Relaxed structures: P63/mmc BN(0001) on Pn-3m Cu2O(110)

10 cells of BN(0001) on 2 of Cu2O(110), with [1-100] along [001]; the film is strained by −2.2% and −4.2% in the plane and −1.8% along its normal. The learned potential PET-MAD placed the film on the substrate, for up to three pairs of terminations. DFT then relaxed up to 6 Å on each side of the interface, with the rest of the substrate held and the rest of the film rigid, and the same atoms of each slab alone.

The interface (60 B, 64 Cu, 60 N and 32 O atoms), relaxed in r2SCAN+rVV10:
216
Lattice="4.2398 0 0 0 11.9919 0 0 0 56" pbc="T T F"
Cu 1.817 3.002 7.087
Cu 1.817 8.998 7.087
O 0.049 3.002 7.74
O 0.049 8.998 7.74
O 2.245 0.005 7.77
O 2.245 6.001 7.77
Cu 3.363 1.411 7.899
Cu 3.365 4.595 7.903
Cu 3.363 7.407 7.899
Cu 3.365 10.591 7.903
Cu 1.143 0.005 9.217
Cu 1.143 6.001 9.217
Cu 0.923 2.997 9.403
Cu 0.923 8.993 9.403
O 0.05 0.005 10.717
O 0.05 6.001 10.717
Cu 3.24 1.518 10.76
O 2.153 3.004 10.783
Cu 3.244 4.486 10.754
Cu 3.24 7.514 10.76
O 2.153 9 10.783
Cu 3.244 10.482 10.754
Cu 1.06 0 12.239
Cu 1.06 2.998 12.239
Cu 1.06 5.996 12.239
Cu 1.06 8.994 12.239
O 2.12 0 13.738
Cu 3.18 1.499 13.738
O 0 2.998 13.738
Cu 3.18 4.497 13.738
O 2.12 5.996 13.738
Cu 3.18 7.495 13.738
O 0 8.994 13.738
Cu 3.18 10.493 13.738
Cu 1.06 0 15.237
Cu 1.06 2.998 15.237
Cu 1.06 5.996 15.237
Cu 1.06 8.994 15.237
O 0 0 16.735
Cu 3.18 1.499 16.735
O 2.12 2.998 16.735
Cu 3.18 4.497 16.735
O 0 5.996 16.735
Cu 3.18 7.495 16.735
O 2.12 8.994 16.735
Cu 3.18 10.493 16.735
Cu 1.06 0 18.234
Cu 1.06 2.998 18.234
Cu 1.06 5.996 18.234
Cu 1.06 8.994 18.234
O 2.12 0 19.733
Cu 3.18 1.499 19.733
O 0 2.998 19.733
Cu 3.18 4.497 19.733
O 2.12 5.996 19.733
Cu 3.18 7.495 19.733
O 0 8.994 19.733
Cu 3.18 10.493 19.733
Cu 1.06 0 21.232
Cu 1.06 2.998 21.232
Cu 1.06 5.996 21.232
Cu 1.06 8.994 21.232
O 0 0 22.731
Cu 3.18 1.499 22.731
O 2.12 2.998 22.731
Cu 3.18 4.497 22.731
O 0 5.996 22.731
Cu 3.18 7.495 22.731
O 2.12 8.994 22.731
Cu 3.18 10.493 22.731
Cu 1.06 0 24.23
Cu 1.06 2.998 24.23
Cu 1.06 5.996 24.23
Cu 1.06 8.994 24.23
Cu 3.14 1.464 25.663
O 4.155 2.997 25.657
Cu 3.139 4.53 25.664
O 2.113 6.059 25.723
Cu 3.216 7.53 25.721
Cu 3.217 10.456 25.72
O 2.114 11.927 25.722
O 0.087 8.992 25.79
Cu 0.989 2.996 27.147
Cu 0.909 6.064 27.122
Cu 0.909 11.921 27.121
Cu 1.019 8.991 27.395
Cu 3.035 1.484 28.433
Cu 3.036 4.504 28.432
O 2.042 2.995 28.615
O 4.043 6.05 28.61
O 4.044 11.931 28.609
Cu 2.99 7.557 28.697
Cu 2.993 10.422 28.694
O 1.919 8.991 28.994
Cu 1.37 0.052 29.679
Cu 1.368 5.926 29.681
B 0.293 2.981 31.434
B 2.412 1.758 31.479
N 3.822 1.753 31.495
N 1.704 2.98 31.468
B 2.413 4.203 31.475
N 3.824 4.211 31.488
N 1.705 5.454 31.649
B 0.275 0.541 31.75
N 1.708 0.506 31.652
B 0.272 5.427 31.748
B 2.409 6.597 32.176
N 3.821 6.576 32.228
B 2.413 11.354 32.171
N 3.823 11.384 32.221
N 1.701 7.742 32.628
B 0.284 7.762 32.579
B 0.286 10.2 32.573
N 1.701 10.213 32.62
B 2.404 8.978 32.723
N 3.82 8.982 32.788
N 2.599 2.908 34.718
B 4.014 2.903 34.76
N 0.478 4.14 34.838
N 0.481 1.67 34.862
B 1.896 1.687 34.914
B 1.893 4.131 34.889
N 2.597 5.322 35.217
B 4.014 5.315 35.23
N 2.595 0.499 35.257
B 4.012 0.5 35.262
B 1.894 6.484 35.638
N 0.477 6.472 35.663
N 0.473 11.332 35.691
B 1.889 11.325 35.665
N 2.593 7.67 35.996
B 4.009 7.673 35.957
N 2.592 10.139 36.008
B 4.008 10.127 35.971
N 0.474 8.899 36.114
B 1.89 8.904 36.081
B 2.435 0.502 39.081
N 3.841 0.501 39.08
B 0.315 1.701 39.081
N 1.721 1.701 39.08
B 2.435 2.9 39.081
N 3.841 2.9 39.08
B 0.315 4.099 39.081
N 1.721 4.099 39.08
B 2.435 5.299 39.081
N 3.841 5.298 39.08
B 0.315 6.498 39.081
N 1.721 6.497 39.08
B 2.435 7.697 39.081
N 3.841 7.697 39.08
B 0.315 8.896 39.081
N 1.721 8.896 39.08
B 2.435 10.095 39.081
N 3.841 10.095 39.08
B 0.315 11.295 39.081
N 1.721 11.294 39.08
N 2.438 0.503 42.259
B 3.843 0.503 42.259
N 0.318 1.702 42.259
B 1.723 1.703 42.259
N 2.438 2.902 42.259
B 3.843 2.902 42.259
N 0.318 4.101 42.259
B 1.723 4.101 42.259
N 2.438 5.3 42.259
B 3.843 5.3 42.259
N 0.318 6.499 42.259
B 1.723 6.5 42.259
N 2.438 7.699 42.259
B 3.843 7.699 42.259
N 0.318 8.898 42.259
B 1.723 8.898 42.259
N 2.438 10.097 42.259
B 3.843 10.097 42.259
N 0.318 11.296 42.259
B 1.723 11.296 42.259
B 2.433 0.476 45.517
N 3.838 0.475 45.518
B 0.313 1.675 45.517
N 1.719 1.675 45.518
B 2.433 2.874 45.517
N 3.838 2.874 45.518
B 0.313 4.073 45.517
N 1.719 4.073 45.518
B 2.433 5.272 45.517
N 3.838 5.272 45.518
B 0.313 6.471 45.517
N 1.719 6.471 45.518
B 2.433 7.671 45.517
N 3.838 7.67 45.518
B 0.313 8.87 45.517
N 1.719 8.87 45.518
B 2.433 10.069 45.517
N 3.838 10.069 45.518
B 0.313 11.268 45.517
N 1.719 11.268 45.518
N 2.444 0.501 48.796
B 3.849 0.501 48.8
N 0.324 1.7 48.796
B 1.729 1.7 48.8
N 2.444 2.9 48.796
B 3.849 2.9 48.8
N 0.324 4.099 48.796
B 1.729 4.099 48.8
N 2.444 5.298 48.796
B 3.849 5.298 48.8
N 0.324 6.497 48.796
B 1.729 6.497 48.8
N 2.444 7.696 48.796
B 3.849 7.696 48.8
N 0.324 8.895 48.796
B 1.729 8.896 48.8
N 2.444 10.095 48.796
B 3.849 10.095 48.8
N 0.324 11.294 48.796
B 1.729 11.294 48.8

The strained slab of P63/mmc BN(0001) alone (60 B and 60 N atoms), relaxed in r2SCAN+rVV10:
120
Lattice="4.2398 0 0 0 11.9919 0 0 0 30.72" pbc="T T F"
B 0.346 2.914 6.627
N 1.762 2.913 6.57
N 3.882 1.675 6.726
N 3.882 4.153 6.727
B 2.465 1.687 6.769
B 2.465 4.141 6.77
B 0.345 0.501 7.13
N 1.763 0.493 7.118
B 0.343 5.327 7.132
N 1.762 5.333 7.12
B 2.463 6.489 7.571
N 3.881 6.485 7.582
B 2.464 11.329 7.569
N 3.882 11.334 7.579
B 0.344 7.678 7.925
B 0.344 10.14 7.924
N 1.762 7.67 7.964
N 1.762 10.149 7.963
B 2.465 8.91 8.062
N 3.882 8.909 8.116
N 2.442 2.91 10.047
B 3.858 2.911 10.109
N 0.322 1.677 10.213
N 0.324 4.145 10.211
B 1.739 1.687 10.255
B 1.74 4.135 10.252
N 2.443 0.503 10.61
B 3.861 0.504 10.613
N 2.445 5.32 10.606
B 3.862 5.319 10.61
N 0.326 6.477 11.043
B 1.743 6.486 11.021
N 0.324 11.338 11.046
B 1.741 11.329 11.024
B 3.862 7.68 11.332
B 3.861 10.134 11.334
N 2.447 7.672 11.368
B 1.742 8.907 11.448
N 2.445 10.142 11.369
N 0.327 8.907 11.482
B 2.447 0.533 14.457
N 3.852 0.532 14.457
B 0.327 1.732 14.457
N 1.732 1.731 14.457
B 2.447 2.931 14.457
N 3.852 2.93 14.457
B 0.327 4.13 14.457
N 1.732 4.13 14.457
B 2.447 5.329 14.457
N 3.852 5.329 14.457
B 0.327 6.529 14.457
N 1.732 6.528 14.457
B 2.447 7.728 14.457
N 3.852 7.727 14.457
B 0.327 8.927 14.457
N 1.732 8.926 14.457
B 2.447 10.126 14.457
N 3.852 10.126 14.457
B 0.327 11.325 14.457
N 1.732 11.325 14.457
N 2.449 0.534 17.635
B 3.855 0.534 17.635
N 0.329 1.733 17.635
B 1.735 1.733 17.635
N 2.449 2.932 17.635
B 3.855 2.933 17.635
N 0.329 4.131 17.635
B 1.735 4.132 17.635
N 2.449 5.331 17.635
B 3.855 5.331 17.635
N 0.329 6.53 17.635
B 1.735 6.53 17.635
N 2.449 7.729 17.635
B 3.855 7.729 17.635
N 0.329 8.928 17.635
B 1.735 8.928 17.635
N 2.449 10.127 17.635
B 3.855 10.128 17.635
N 0.329 11.327 17.635
B 1.735 11.327 17.635
B 2.444 0.506 20.894
N 3.85 0.506 20.894
B 0.325 1.705 20.894
N 1.73 1.705 20.894
B 2.444 2.905 20.894
N 3.85 2.904 20.894
B 0.325 4.104 20.894
N 1.73 4.104 20.894
B 2.444 5.303 20.894
N 3.85 5.303 20.894
B 0.325 6.502 20.894
N 1.73 6.502 20.894
B 2.444 7.701 20.894
N 3.85 7.701 20.894
B 0.325 8.9 20.894
N 1.73 8.9 20.894
B 2.444 10.1 20.894
N 3.85 10.1 20.894
B 0.325 11.299 20.894
N 1.73 11.299 20.894
N 2.455 0.532 24.172
B 3.861 0.532 24.176
N 0.335 1.731 24.172
B 1.741 1.731 24.176
N 2.455 2.93 24.172
B 3.861 2.93 24.176
N 0.335 4.129 24.172
B 1.741 4.129 24.176
N 2.455 5.329 24.172
B 3.861 5.329 24.176
N 0.335 6.528 24.172
B 1.741 6.528 24.176
N 2.455 7.727 24.172
B 3.861 7.727 24.176
N 0.335 8.926 24.172
B 1.741 8.926 24.176
N 2.455 10.125 24.172
B 3.861 10.125 24.176
N 0.335 11.324 24.172
B 1.741 11.325 24.176
